Relaxed point defects in OsMg8Tl3F27N6H24 (R-3)

Each is one defect in a periodic cell, named by the atoms that it adds and removes. Nearby atoms may have rearranged, and its site needn't be the most stable one. Unless it was free, the lattice is the bulk crystal's, which may come from another functional.

N in place of one Mg atom (F27H24Mg7N7OsTl3, charge -1), loosely relaxed in r2SCAN:
69
Lattice="-5.01 2.8925 7.0075 -5.01 -2.8925 -7.0075 0 -5.7851 7.0075" pbc="T T T"
F -5.046 -5.641 -3.478
Tl -5.166 -2.701 -3.526
H -6.721 -0.934 -1.584
F -6.636 -2.848 -1.254
H -2.586 -2.472 -1.298
H -5.982 -5.065 -1.156
F -4.249 -4.245 -1.22
F -4.064 -1.461 -1.204
Os -9.918 -0.066 -0.064
Mg -4.981 -2.784 -0.04
H -3.757 -6.038 0.395
H -8.33 -2.558 0.381
H -2.864 -0.234 0.391
F -5.523 -7.145 0.879
F -5.771 -4.136 1.039
F -8.203 -0.042 1.026
H -3.211 -4.631 1.094
F -3.264 -2.883 1.144
F -0.769 -1.568 1.102
F -5.807 -1.335 1.099
H -4.38 -0.427 1.071
N -3.357 -5.638 1.245
H -7.329 -3.655 1.202
N -8.208 -3.093 1.243
N -3.456 0.01 1.184
H -8.147 -2.445 2.035
H -3.007 -0.334 2.036
N -6.459 -7.185 2.102
H -4.005 -5.748 2.053
Mg -6.666 0.025 2.345
Mg -1.64 -2.909 2.383
Tl -5.176 -3.187 3.368
F -7.619 -1.367 3.42
F -2.495 -1.437 3.461
F -7.464 1.432 3.508
F -4.708 -5.717 3.552
F -2.36 -4.282 3.635
F -5.096 -0.067 3.561
F -7.618 -4.15 3.664
F -2.783 1.342 3.79
Mg -3.198 -5.775 4.665
Mg -8.427 -2.732 4.665
Mg -3.419 -0.176 4.684
H -7.044 -5.184 4.837
H -6.107 0.127 4.989
H -1.752 -3.528 5.233
N -6.637 -5.72 5.63
H -5.652 -5.442 5.733
F -4.216 -4.414 5.846
H -2.663 -2.279 5.841
F -4.188 -1.553 5.826
N -6.685 -0.035 5.823
F -1.681 -5.825 5.927
F -9.137 -4.212 5.876
F -6.776 -2.752 5.869
H -6.803 -1.051 5.933
N -1.779 -2.796 5.951
F -4.168 1.167 6.019
H -7.13 -5.517 6.502
H -6.225 0.334 6.661
H -1.801 -3.166 6.902
Mg -5.129 -2.937 6.96
F -3.593 -3.036 8.092
H -3.521 -4.741 8.236
F -6.003 -4.302 8.153
F -5.821 -1.42 8.195
H -7.473 -3.21 8.442
H -4.01 -0.812 8.365
Tl -4.686 -2.876 10.423

N in place of one Mg atom (F27H24Mg7N7OsTl3, charge -3), loosely relaxed in r2SCAN:
69
Lattice="-5.01 2.8925 7.0075 -5.01 -2.8925 -7.0075 0 -5.7851 7.0075" pbc="T T T"
Tl -5.019 -2.875 -3.204
F -6.944 -2.701 -1.306
F -4.058 -1.173 -1.333
H -2.77 -2.234 -1.168
H -6.644 -1.158 -1.178
F -3.61 -4.655 -1.085
N -4.821 -3.63 -0.952
H -5.546 -4.383 -0.94
H -8.195 -2.422 0.178
H -2.908 -0.263 0.215
H -3.87 -6.107 0.351
H -4.338 -0.593 1.045
H -3.398 -4.678 1.118
H -7.371 -3.531 1.13
N -8.217 -2.903 1.08
N -3.406 -0.123 1.1
F -8.239 0.06 1.147
F -5.921 -7.217 1.2
N -3.459 -5.716 1.202
F -0.82 -1.558 1.177
F -3.081 -3.028 1.332
F -5.84 -1.185 1.301
F -6.143 -4.444 1.402
H -8.18 -2.22 1.839
H -2.87 -0.526 1.875
H -4.046 -5.957 2.008
Mg -6.782 -5.937 2.367
Mg -1.52 -2.92 2.416
Mg -6.73 0.108 2.389
Tl -4.99 -2.902 3.034
F -7.521 -1.472 3.447
F -2.523 -1.435 3.434
F -2.68 1.378 3.445
F -2.485 -7.129 3.48
F -5.024 -5.728 3.461
F -2.395 -4.354 3.478
F -9.866 -2.947 3.462
F -7.545 -4.551 3.589
F -5.139 0.053 3.587
Mg -3.345 -5.62 4.594
Mg -8.196 -3.022 4.558
Mg -3.452 -0.091 4.607
H -6.999 -5.454 5.078
H -1.648 -3.49 5.062
H -6.283 0.266 5.108
F -6.561 -2.991 5.72
F -1.763 -5.799 5.834
F -9.057 -4.296 5.837
F -4.234 -4.331 5.819
F -4.245 -1.454 5.807
F -4.219 1.342 5.799
N -6.606 -5.899 5.909
N -1.661 -2.879 5.864
H -2.577 -2.452 5.892
N -6.869 0.151 5.935
H -5.635 -5.596 6.014
H -7.08 -0.835 6.078
H -7.154 -5.623 6.729
H -1.575 -3.47 6.68
H -6.378 0.522 6.757
Mg -5.015 -2.898 6.939
Os -10.008 -5.784 7.002
F -5.954 -4.202 8.205
F -3.46 -3.062 8.223
F -5.685 -1.432 8.176
H -4.074 -0.556 8.154
H -3.516 -4.897 8.253
H -7.531 -3.223 8.328
Tl -5.019 -2.908 10.61

N in place of one Mg atom (F27H24Mg7N7OsTl3, charge -2, atomic moments summing to 0.7 μB), loosely relaxed in r2SCAN:
69
Lattice="-5.01 2.8925 7.0075 -5.01 -2.8925 -7.0075 0 -5.7851 7.0075" pbc="T T T"
Tl -5.108 -2.73 -3.662
H -6.698 -0.976 -1.625
H -2.601 -2.456 -1.323
H -6.018 -5.056 -1.155
F -4.226 -4.303 -1.153
F -6.654 -2.871 -1.213
F -4.058 -1.446 -1.175
Mg -4.981 -2.792 -0.059
Os -9.911 -0.072 -0.071
H -3.726 -6.096 0.402
H -8.425 -2.569 0.394
H -2.778 -0.105 0.393
F -5.523 -7.007 0.777
F -8.131 -0.096 1.04
H -3.204 -4.661 1.073
F -5.782 -4.109 1.055
F -3.28 -2.899 1.145
F -0.818 -1.588 1.098
F -5.72 -1.318 1.108
H -4.292 -0.353 1.067
N -3.334 -5.665 1.242
H -7.342 -3.628 1.18
N -3.378 0.1 1.198
N -8.238 -3.1 1.254
N -6.462 -6.981 2.017
H -3.985 -5.776 2.044
H -8.162 -2.45 2.042
H -2.942 -0.272 2.046
Mg -6.644 0.004 2.339
Mg -1.655 -2.913 2.375
Tl -5.185 -3.191 3.353
F -7.514 -1.438 3.43
F -4.738 -5.778 3.531
F -0.045 -2.865 3.539
F -2.515 -1.449 3.455
F -2.407 -4.292 3.616
F -5.078 -0.062 3.558
F -7.608 -4.176 3.674
F -2.787 1.343 3.779
Mg -3.232 -5.79 4.664
Mg -8.428 -2.746 4.668
Mg -3.398 -0.169 4.704
H -7.052 -5.21 4.863
H -6.11 0.15 4.989
H -1.761 -3.546 5.271
N -6.65 -5.77 5.641
H -5.679 -5.466 5.784
F -4.263 -4.417 5.838
H -2.701 -2.293 5.828
F -4.215 -1.583 5.783
N -6.695 -0.004 5.817
F -1.748 -5.77 5.919
F -9.066 -4.226 5.881
F -6.779 -2.743 5.862
H -6.805 -1.018 5.943
N -1.811 -2.791 5.961
F -4.174 1.077 6.051
H -7.181 -5.632 6.507
H -6.249 0.397 6.651
H -1.816 -3.144 6.922
Mg -5.17 -2.931 6.955
F -6.003 -4.315 8.147
F -3.692 -2.958 8.103
F -5.887 -1.426 8.182
H -3.467 -4.65 8.281
H -4.001 -0.859 8.411
H -7.445 -3.22 8.457
F -7.405 -4.334 10.515
Tl -4.695 -2.893 10.492

N in place of one Os atom (F27H24Mg8N7Tl3, charge +1), loosely relaxed in r2SCAN:
69
Lattice="-5.01 2.8925 7.0075 -5.01 -2.8925 -7.0075 0 -5.7851 7.0075" pbc="T T T"
Tl -5.078 -2.986 -3.44
H -6.565 -1.055 -1.325
H -5.929 -5.335 -1.194
F -6.59 -2.905 -1.202
H -2.463 -2.323 -1.242
F -4.159 -1.564 -1.234
F -4.245 -4.476 -1.132
Mg -5.007 -2.923 0.021
N -4.854 -8.395 0.101
H -8.629 -2.294 0.167
H -2.715 -0.128 0.17
H -3.708 -5.838 0.289
F -5.624 -7.52 0.912
H -7.597 -3.439 0.86
H -4.171 -0.498 0.944
F -8.704 0.164 0.912
N -8.423 -2.853 1.023
F -5.8 -1.368 1.141
N -3.245 -0.071 1.064
N -3.329 -5.646 1.211
H -3.177 -4.624 1.236
F -5.968 -4.358 1.174
F -3.353 -2.979 1.187
F -0.844 -1.608 1.343
H -8.236 -2.24 1.82
H -2.74 -0.58 1.794
H -4.003 -5.872 1.954
Mg -1.616 -2.986 2.418
Mg -6.426 0.033 2.448
Mg -6.848 -5.595 2.469
F -7.52 -1.359 3.299
F -7.399 -7.26 3.384
F -5.055 -5.832 3.365
F -7.547 1.386 3.389
F -2.547 -4.364 3.511
Tl -4.928 -2.866 3.529
F -2.487 -1.513 3.507
F -9.984 -2.986 3.649
F -4.896 -0.021 3.568
F -7.595 -4.298 3.696
Mg -8.246 -2.64 4.547
Mg -3.425 -5.864 4.591
Mg -3.216 -0.046 4.621
H -1.916 -3.505 4.956
H -7.158 -5.388 5.063
H -5.878 0.327 5.273
F -1.889 -5.77 5.736
F -3.927 1.34 5.742
N -6.618 -5.824 5.816
H -5.681 -5.387 5.846
F -4.325 -4.409 5.804
N -1.808 -2.954 5.815
F -6.747 -2.773 5.85
F -4.105 -1.531 5.849
H -2.602 -2.296 5.883
N -6.562 0.166 6.015
F -9.384 -4.569 6.143
H -6.651 -0.843 6.176
H -1.87 -3.6 6.594
H -7.065 -5.642 6.706
H -6.227 0.641 6.881
Mg -5.031 -2.924 7.014
F -5.968 -4.348 8.155
F -3.321 -3.022 8.199
H -4.233 -0.548 8.228
H -3.353 -4.87 8.338
F -5.761 -1.513 8.251
H -7.456 -3.255 8.361
Tl -5.089 -2.976 10.681

N in place of one Os atom (F27H24Mg8N7Tl3, charge -1), loosely relaxed in r2SCAN:
69
Lattice="-5.01 2.8925 7.0075 -5.01 -2.8925 -7.0075 0 -5.7851 7.0075" pbc="T T T"
N -5.178 -3.016 -6.112
F -5.003 -5.705 -3.583
Tl -4.899 -2.897 -3.492
F -7.47 -1.465 -3.544
H -2.542 -2.422 -1.44
H -6.631 -0.995 -1.351
H -5.779 -5.32 -1.283
F -4.18 -4.323 -1.17
F -6.614 -2.925 -1.171
F -4.2 -1.48 -1.174
Mg -4.991 -2.923 0
H -3.685 -6.376 0.219
H -8.588 -2.236 0.207
H -2.847 -0.031 0.227
H -3.256 -4.889 0.922
H -7.543 -3.356 0.933
H -4.32 -0.448 0.951
F -6.052 -7.542 1.088
N -3.325 -5.901 1.076
F -5.922 -4.379 1.143
F -3.315 -3.035 1.145
N -8.362 -2.758 1.086
F -1.165 -1.373 1.092
N -3.422 0.031 1.089
F -5.696 -1.456 1.192
F -7.928 0.073 1.158
H -8.145 -2.097 1.837
H -3.943 -6.062 1.874
H -2.937 -0.42 1.865
Mg -6.797 -5.71 2.403
Mg -1.692 -2.987 2.358
Mg -6.513 0.091 2.39
F -5.038 -5.814 3.363
F -2.487 -1.479 3.418
F -2.494 -7.209 3.515
F -7.5 -4.273 3.532
F -2.546 -4.331 3.524
Tl -5.008 -2.889 3.51
F -7.446 -1.401 3.463
F -4.939 -0.043 3.55
Mg -3.472 -5.806 4.62
Mg -8.299 -2.767 4.622
Mg -3.21 -0.09 4.635
H -1.841 -3.482 4.958
H -5.991 0.168 5.015
H -7.286 -5.327 5.142
F -1.976 -5.754 5.796
F -4.359 -4.374 5.806
F -9.068 -4.094 5.769
N -1.608 -3.007 5.836
F -4.004 -1.564 5.833
N -6.634 0.085 5.807
F -4.033 1.208 5.776
N -6.765 -5.792 5.886
F -6.63 -2.698 5.852
H -5.854 -5.326 5.984
H -2.411 -2.432 6.117
H -6.714 -0.91 6.057
H -1.419 -3.741 6.524
H -6.259 0.638 6.581
H -7.314 -5.73 6.784
Mg -4.981 -2.846 7.037
F -3.304 -2.932 8.172
F -5.744 -1.344 8.167
H -3.577 -4.768 8.324
F -5.759 -4.195 8.268
H -7.41 -3.402 8.293
H -4.153 -0.454 8.348
Tl -5.021 -2.888 11.079

N in place of one Os atom (F27H24Mg8N7Tl3, charge -3), loosely relaxed in r2SCAN:
69
Lattice="-5.01 2.8925 7.0075 -5.01 -2.8925 -7.0075 0 -5.7851 7.0075" pbc="T T T"
Tl -5.036 -2.906 -4.031
F -7.473 -1.482 -3.501
H -6.008 -5.142 -1.672
H -2.379 -2.409 -1.506
H -6.756 -0.948 -1.511
F -4.094 -4.228 -1.253
F -6.603 -2.87 -1.253
F -4.301 -1.478 -1.29
H -6.275 -5.835 -0.233
Mg -5.003 -2.898 -0.093
H -1.451 -2.355 -0.096
H -7.255 -0.147 -0.121
H -8.688 -2.369 0.117
H -2.707 -0.068 0.399
N -3.446 -5.911 1.041
H -3.406 -4.886 1.034
H -7.574 -3.359 0.965
N -8.42 -2.781 1.045
F -5.676 -1.381 1.147
H -4.22 -0.409 1.051
F -5.953 -4.155 1.189
F -3.394 -3.062 1.159
N -3.303 0.021 1.233
F -1.047 -1.703 1.288
F -8.075 -0.047 1.284
F -5.856 -6.912 1.383
H -4.367 -6.246 1.388
H -8.229 -1.996 1.671
H -2.864 -0.486 2.004
Mg -6.818 -5.65 2.394
Mg -1.694 -3.077 2.438
Mg -6.529 0.067 2.4
F -2.616 -4.475 3.444
F -7.487 -4.158 3.444
F -9.96 -2.88 3.439
F -2.505 -7.209 3.508
F -5.167 -5.67 3.532
Tl -5.011 -2.896 3.493
F -2.532 -1.534 3.451
F -7.393 -1.366 3.479
F -4.913 -0.051 3.503
Mg -3.568 -5.789 4.575
Mg -8.308 -2.696 4.569
Mg -3.208 -0.146 4.625
H -7.511 -5.21 5.455
H -5.706 0.471 5.465
F -8.83 -4.117 5.698
F -3.986 1.131 5.739
F -4.402 -4.418 5.845
N -1.616 -2.882 5.825
F -6.607 -2.685 5.808
F -4.147 -1.535 5.82
F -2.207 -6.032 5.913
N -6.84 -5.819 5.942
H -2.52 -2.431 5.897
N -0.682 -5.557 6.045
H -5.924 -5.359 5.994
H -0.963 -4.574 5.954
H -6.554 -0.892 5.97
N -6.545 0.134 5.951
Mg -5.009 -2.895 7.043
H -8.412 -3.402 7.085
F -5.837 -4.313 8.186
F -3.363 -2.912 8.167
F -5.828 -1.497 8.21
H -4.188 -0.444 8.415
H -3.412 -4.771 8.467
H -7.689 -3.397 8.601
Tl -4.947 -2.875 10.824

N in place of one Os atom (F27H24Mg8N7Tl3, charge -2, atomic moments summing to 0.7 μB), loosely relaxed in r2SCAN:
69
Lattice="-5.01 2.8925 7.0075 -5.01 -2.8925 -7.0075 0 -5.7851 7.0075" pbc="T T T"
Tl -4.942 -2.983 -3.776
H -5.891 -5.231 -1.509
H -2.511 -2.39 -1.36
H -6.675 -1.014 -1.349
F -6.631 -2.902 -1.205
F -4.206 -1.504 -1.196
F -4.215 -4.364 -1.13
Mg -5.005 -2.911 -0.033
H -3.63 -6.436 0.236
H -8.704 -2.306 0.173
H -2.646 -0.045 0.167
N -5.554 -8.113 0.922
H -3.247 -4.93 0.92
H -7.588 -3.343 0.943
H -4.11 -0.484 0.94
F -5.848 -6.609 1.039
N -3.28 -5.942 1.086
F -3.36 -3.102 1.147
N -8.444 -2.789 1.06
N -3.203 -0.013 1.052
F -6.025 -4.143 1.207
F -0.937 -1.78 1.204
F -5.625 -1.397 1.172
F -8.023 -0.094 1.266
H -8.276 -2.064 1.76
H -2.67 -0.486 1.785
H -3.907 -6.117 1.871
Mg -1.692 -3.078 2.346
Mg -6.822 -5.626 2.421
Mg -6.508 0.031 2.403
F -7.447 -7.247 3.425
F -5.071 -5.785 3.416
F -2.498 -1.525 3.432
F -2.588 -4.392 3.5
Tl -5.009 -2.888 3.501
F -7.38 -1.449 3.504
F -4.914 -0.046 3.538
F -7.5 1.434 3.491
F -7.503 -4.259 3.584
Mg -3.515 -5.865 4.6
Mg -3.202 -0.081 4.591
Mg -8.318 -2.754 4.651
H -1.931 -3.501 4.876
H -5.928 0.276 5.178
H -7.361 -5.311 5.278
F -1.979 -5.78 5.7
N -1.684 -2.944 5.699
F -4.026 1.215 5.736
F -4.357 -4.41 5.829
F -9.003 -4.139 5.778
F -4.035 -1.56 5.846
F -6.628 -2.724 5.868
N -6.616 0.104 5.914
N -6.809 -5.831 5.963
H -2.501 -2.377 5.963
H -6.703 -0.911 6.046
H -5.9 -5.37 6.08
H -1.418 -3.584 6.449
H -6.287 0.57 6.795
H -7.348 -5.837 6.863
Mg -4.989 -2.91 7.045
F -5.772 -4.314 8.23
F -3.362 -2.925 8.205
F -5.79 -1.55 8.234
H -3.361 -4.819 8.32
H -7.354 -3.401 8.319
H -4.213 -0.494 8.356
F -5.003 -0.067 10.509
Tl -5.024 -2.889 11.056

N in place of one H atom (F27H23Mg8N7OsTl3, charge +2), loosely relaxed in r2SCAN:
69
Lattice="-5.01 2.8925 7.0075 -5.01 -2.8925 -7.0075 0 -5.7851 7.0075" pbc="T T T"
Tl -5.012 -2.929 -3.349
H -6.51 -0.985 -1.342
H -5.893 -5.18 -1.23
F -4.29 -4.335 -1.182
F -6.677 -2.776 -1.172
H -2.527 -2.4 -1.181
F -4.043 -1.473 -1.105
Os -4.82 -8.246 -0.001
N -3.896 -6.656 0.056
Mg -4.998 -2.905 0.063
H -8.364 -2.266 0.383
H -2.836 -0.197 0.359
H -3.324 -5.039 1.022
H -7.487 -3.516 1.05
F -0.575 -1.001 1.035
H -4.331 -0.429 1.068
N -3.408 -6.068 1.202
F -5.926 -4.348 1.174
F -3.303 -3.123 1.194
N -8.297 -2.895 1.183
F -5.793 -1.385 1.202
N -3.395 -0.018 1.192
F -6.03 -7.244 1.253
F -8.356 -0.04 1.286
H -8.153 -2.346 2.037
H -2.949 -0.461 2.005
H -3.971 -6.214 2.076
Mg -6.758 -5.714 2.421
Mg -1.73 -3.073 2.444
Mg -6.629 -0.045 2.471
F -4.968 -5.824 3.418
F -0.025 -2.768 3.393
F -2.482 -1.455 3.386
F -7.539 -7.2 3.533
Tl -5.041 -2.919 3.507
F -7.532 -1.459 3.497
F -2.467 -4.432 3.621
F -7.516 -4.32 3.586
F -4.99 0.015 3.601
F -7.497 1.413 3.576
Mg -3.239 -0.039 4.585
Mg -3.387 -5.827 4.659
Mg -8.405 -2.839 4.658
H -6.071 0.178 5.044
H -7.101 -5.314 5.051
H -1.852 -3.479 5.067
F -9.605 -4.515 5.185
N -6.558 -5.753 5.806
H -5.621 -5.324 5.825
F -6.693 -2.78 5.838
N -1.768 -2.809 5.837
H -2.57 -2.165 5.815
F -4.097 -1.364 5.827
F -4.205 -4.379 5.85
N -6.631 0.008 5.886
F -1.544 -5.636 6.036
H -6.78 -1.009 5.973
F -4.019 1.829 5.992
H -6.979 -5.573 6.715
H -1.827 -3.299 6.729
H -6.118 0.331 6.703
Mg -5.004 -2.824 6.927
F -6.125 -4.288 8.143
F -3.368 -2.963 8.15
F -5.773 -1.371 8.155
H -3.445 -4.785 8.328
H -7.395 -3.584 8.315
H -4.151 -0.552 8.277
Tl -5.032 -3.028 10.262

N in place of one H atom (F27H23Mg8N7OsTl3, charge -2), loosely relaxed in r2SCAN:
69
Lattice="-5.01 2.8925 7.0075 -5.01 -2.8925 -7.0075 0 -5.7851 7.0075" pbc="T T T"
Tl -5.056 -2.993 -3.613
H -2.42 -2.531 -1.607
H -5.854 -5.175 -1.409
F -4.351 -4.354 -1.448
F -4.234 -1.496 -1.284
H -6.49 -1.059 -1.265
F -6.63 -2.847 -1.222
Os -10.006 -0.01 -0.009
Mg -4.726 -3.026 0.059
H -2.67 -4.255 0.203
H -3.749 -6.293 0.333
H -8.518 -2.304 0.311
H -2.782 0.009 0.337
N -3.263 -4.409 1.03
H -7.468 -3.428 0.989
H -4.265 -0.253 1.03
F -5.934 -7.109 1.108
F -6.041 -4.284 1.137
N -8.318 -2.867 1.143
F -8.185 0.054 1.117
N -3.334 -5.836 1.154
F -3.35 -2.136 1.181
F -0.76 -1.567 1.202
F -5.827 -1.363 1.17
N -3.363 0.213 1.156
H -8.15 -2.251 1.942
H -3.919 -6.059 1.961
H -2.929 -0.228 1.965
Mg -1.852 -3.092 2.082
Mg -6.713 -5.737 2.333
Mg -6.589 0.03 2.38
Tl -4.899 -2.89 3.349
F -5.004 -5.769 3.427
F -7.485 -1.465 3.408
F -7.492 -7.204 3.494
F -7.503 -4.376 3.545
F -2.45 -1.436 3.514
F -4.924 -0.012 3.489
F -2.438 -4.366 3.681
Mg -8.297 -2.847 4.621
Mg -3.275 -0.03 4.647
Mg -3.394 -5.854 4.66
H -7.099 -5.434 5.025
H -1.857 -3.476 4.988
H -6.09 -0.543 5.247
N -6.638 -5.83 5.848
F -4.248 -4.394 5.833
F -9.153 -4.222 5.822
F -6.663 -2.993 5.792
N -1.661 -2.875 5.799
F -4.068 -1.505 5.81
F -1.824 -5.798 5.908
N -6.723 -0.137 5.925
F -4.018 1.36 5.871
H -5.736 -5.353 5.965
H -2.484 -2.288 5.968
H -6.197 0.572 6.424
H -1.462 -3.442 6.629
H -7.219 -5.675 6.679
Mg -5.036 -2.867 6.942
F -5.835 -4.28 8.202
F -3.34 -2.901 8.165
H -3.46 -4.56 8.28
H -7.427 -3.38 8.314
F -5.565 -1.515 8.267
H -4.121 -0.577 8.34
F -7.507 -4.326 10.473
F -4.955 -0.084 10.466
Tl -5.036 -2.863 10.632

N in place of one H atom (F27H23Mg8N7OsTl3, charge +1, atomic moments summing to 0.8 μB), loosely relaxed in r2SCAN:
69
Lattice="-5.01 2.8925 7.0075 -5.01 -2.8925 -7.0075 0 -5.7851 7.0075" pbc="T T T"
F -5.033 -5.645 -3.578
Tl -4.995 -2.919 -3.417
H -6.536 -0.987 -1.28
H -5.883 -5.147 -1.24
F -4.269 -4.293 -1.169
F -6.663 -2.772 -1.158
H -2.542 -2.415 -1.18
F -4.059 -1.466 -1.123
Os -4.851 -8.329 -0.055
Mg -4.985 -2.882 0.062
H -8.397 -2.239 0.432
H -2.791 -0.187 0.378
H -3.404 -5.045 0.982
H -7.483 -3.489 1.061
F -0.598 -1.13 1.062
H -4.302 -0.416 1.07
F -6.008 -7.167 1.196
N -3.443 -6.066 1.168
F -5.915 -4.314 1.189
F -3.288 -3.031 1.193
N -8.307 -2.893 1.211
F -5.768 -1.408 1.202
F -8.284 -0.089 1.223
N -3.368 -0.009 1.204
H -4.079 -6.211 1.974
H -2.937 -0.444 2.029
H -8.181 -2.365 2.082
Mg -6.744 -5.717 2.414
Mg -1.713 -3.021 2.434
Mg -6.638 -0.048 2.416
F -4.988 -5.797 3.448
F -2.486 -1.424 3.429
F -7.53 -7.202 3.526
Tl -5.033 -2.901 3.525
F -7.53 -1.468 3.511
F -7.503 1.416 3.538
F -2.461 -4.4 3.605
F -7.525 -4.332 3.612
F -5.003 -0.008 3.598
Mg -3.267 0.009 4.644
Mg -3.364 -5.815 4.658
Mg -8.409 -2.876 4.759
H -7.082 -5.345 5.016
H -6.091 0.209 5.028
H -1.804 -3.473 5.071
F -9.711 -4.553 5.153
N -6.588 -5.75 5.821
F -4.194 -4.373 5.842
N -1.731 -2.813 5.85
F -6.628 -2.74 5.823
H -5.648 -5.334 5.872
H -2.56 -2.202 5.858
F -4.083 -1.383 5.854
N -6.63 0.025 5.881
F -4.062 1.679 5.92
F -1.643 -5.737 6.023
H -6.737 -0.996 5.976
H -7.073 -5.518 6.687
H -1.711 -3.323 6.734
H -6.122 0.389 6.686
N -8.827 -3.806 6.966
Mg -5.001 -2.862 6.962
F -5.982 -4.347 8.105
F -3.35 -2.936 8.154
F -5.772 -1.367 8.167
H -3.43 -4.779 8.337
H -4.147 -0.572 8.282
H -7.494 -3.498 8.415
Tl -5.049 -3.065 10.252

N in place of one Tl atom (F27H24Mg8N7OsTl2, charge -2), loosely relaxed in r2SCAN:
69
Lattice="-5.01 2.8925 7.0075 -5.01 -2.8925 -7.0075 0 -5.7851 7.0075" pbc="T T T"
N -4.959 -2.954 -4.284
H -2.684 -2.62 -1.611
H -6.447 -0.893 -1.583
H -5.895 -5.195 -1.496
F -4.249 -4.259 -1.261
F -4.211 -1.471 -1.219
F -6.705 -2.817 -1.126
Mg -5.02 -2.855 -0.066
H -3.644 -6.274 0.148
H -2.65 0.05 0.244
H -3.454 -4.828 1.041
F -1.296 -1.697 1.005
H -4.105 -0.395 0.995
F -7.867 0.264 0.993
F -6.065 -6.803 1.08
N -3.446 -5.856 1.084
N -3.226 0.123 1.109
F -5.873 -4.167 1.221
N -8.312 -3.18 1.247
F -3.417 -3.073 1.165
F -5.65 -1.332 1.176
Os -9.675 -0.571 1.192
H -7.309 -3.36 1.37
H -8.647 -2.193 1.581
H -4.184 -6.168 1.719
H -2.714 -0.272 1.9
Mg -6.763 -5.726 2.431
Mg -1.748 -3.017 2.385
Mg -6.497 0.063 2.395
F -5.056 -5.716 3.473
F -2.573 -4.373 3.535
F -7.493 -4.262 3.546
F -0.062 -2.956 3.465
Tl -4.986 -2.873 3.503
F -2.535 -1.454 3.459
F -7.362 -1.409 3.455
F -7.578 -7.161 3.595
F -4.934 0.06 3.642
Mg -3.441 -5.888 4.582
Mg -8.392 -2.699 4.553
Mg -3.216 -0.003 4.673
H -7.098 -5.182 5.014
H -6.071 0.146 5.008
H -1.863 -3.614 5.151
N -6.59 -5.714 5.728
F -9.022 -4.087 5.736
N -6.775 -0.029 5.729
F -1.923 -5.796 5.763
N -1.654 -2.891 5.842
F -6.651 -2.746 5.845
H -5.68 -5.255 5.883
F -4.276 -4.314 5.855
F -4.093 -1.437 5.867
H -6.785 -1.04 5.928
H -2.495 -2.323 5.97
F -4.17 1.423 6.215
H -7.134 -5.698 6.597
H -6.547 0.499 6.578
H -1.378 -3.35 6.761
Mg -5.048 -2.863 7.066
H -3.525 -0.361 7.262
F -5.887 -1.478 8.211
H -3.423 -4.67 8.294
F -5.743 -4.264 8.261
F -3.455 -2.892 8.285
H -7.55 -3.29 8.43
H -3.847 -0.992 8.744
F -7.477 -4.337 10.455
Tl -5.046 -2.845 10.995

N in place of one Tl atom (F27H24Mg8N7OsTl2, charge -4, atomic moments summing to 1.9 μB), loosely relaxed in r2SCAN:
69
Lattice="-5.01 2.8925 7.0075 -5.01 -2.8925 -7.0075 0 -5.7851 7.0075" pbc="T T T"
Tl -4.953 -2.767 -4.132
H -2.565 -2.524 -1.577
H -6.011 -5.115 -1.517
H -6.643 -1.122 -1.499
F -6.564 -3.02 -1.276
F -4.233 -1.528 -1.296
F -4.196 -4.33 -1.191
H -7.251 -0.136 -0.285
Mg -4.992 -2.903 -0.04
H -8.576 -2.506 0.236
H -2.816 0.047 0.26
H -3.678 -6.223 0.386
F -0.883 -1.797 0.92
H -3.214 -4.736 1.041
F -3.271 -3.02 1.04
F -6.076 -6.719 1.102
H -7.432 -3.396 1.114
F -5.593 -1.371 1.071
H -4.188 -0.49 1.099
N -3.374 -5.732 1.245
F -5.992 -4.159 1.175
N -8.339 -2.902 1.176
F -7.846 -0.179 1.16
N -3.301 0.031 1.183
H -8.246 -2.163 1.873
H -2.722 -0.44 1.883
H -4.113 -5.783 1.952
Mg -1.683 -3.016 2.317
Mg -6.851 -5.607 2.425
Mg -6.448 -0.079 2.386
F -2.068 -1.353 3.257
F -5.127 -5.718 3.416
F -7.467 -7.231 3.47
F -2.55 -7.17 3.485
F -2.542 -4.335 3.517
F -9.966 -2.91 3.496
F -7.513 -1.394 3.485
F -4.995 0.341 3.504
F -7.595 -4.312 3.662
N -4.547 -2.149 3.728
Mg -3.365 -0.497 4.517
Mg -3.607 -5.732 4.579
Mg -8.294 -2.77 4.667
H -1.874 -3.592 5.049
H -5.975 0.138 4.975
H -7.273 -5.414 5.108
N -6.671 -0.025 5.71
N -6.746 -5.932 5.813
F -2.226 -5.661 5.835
N -1.705 -2.903 5.785
F -3.912 0.841 5.787
H -5.834 -5.464 5.923
F -4.487 -4.445 5.891
F -6.739 -2.733 5.946
H -6.746 -1.042 5.86
F -9.049 -4.06 6.031
H -2.602 -2.417 5.986
F -3.977 -1.648 6.211
H -6.354 0.437 6.581
H -1.386 -3.368 6.664
Os -4.998 2.858 6.998
Mg -5.087 -2.956 7.086
F -5.894 -4.307 8.234
F -5.856 -1.516 8.246
F -3.508 -2.948 8.376
H -4.065 -0.666 8.447
H -3.468 -4.786 8.49
H -7.525 -3.276 8.599
Tl -5.072 -2.959 11.128
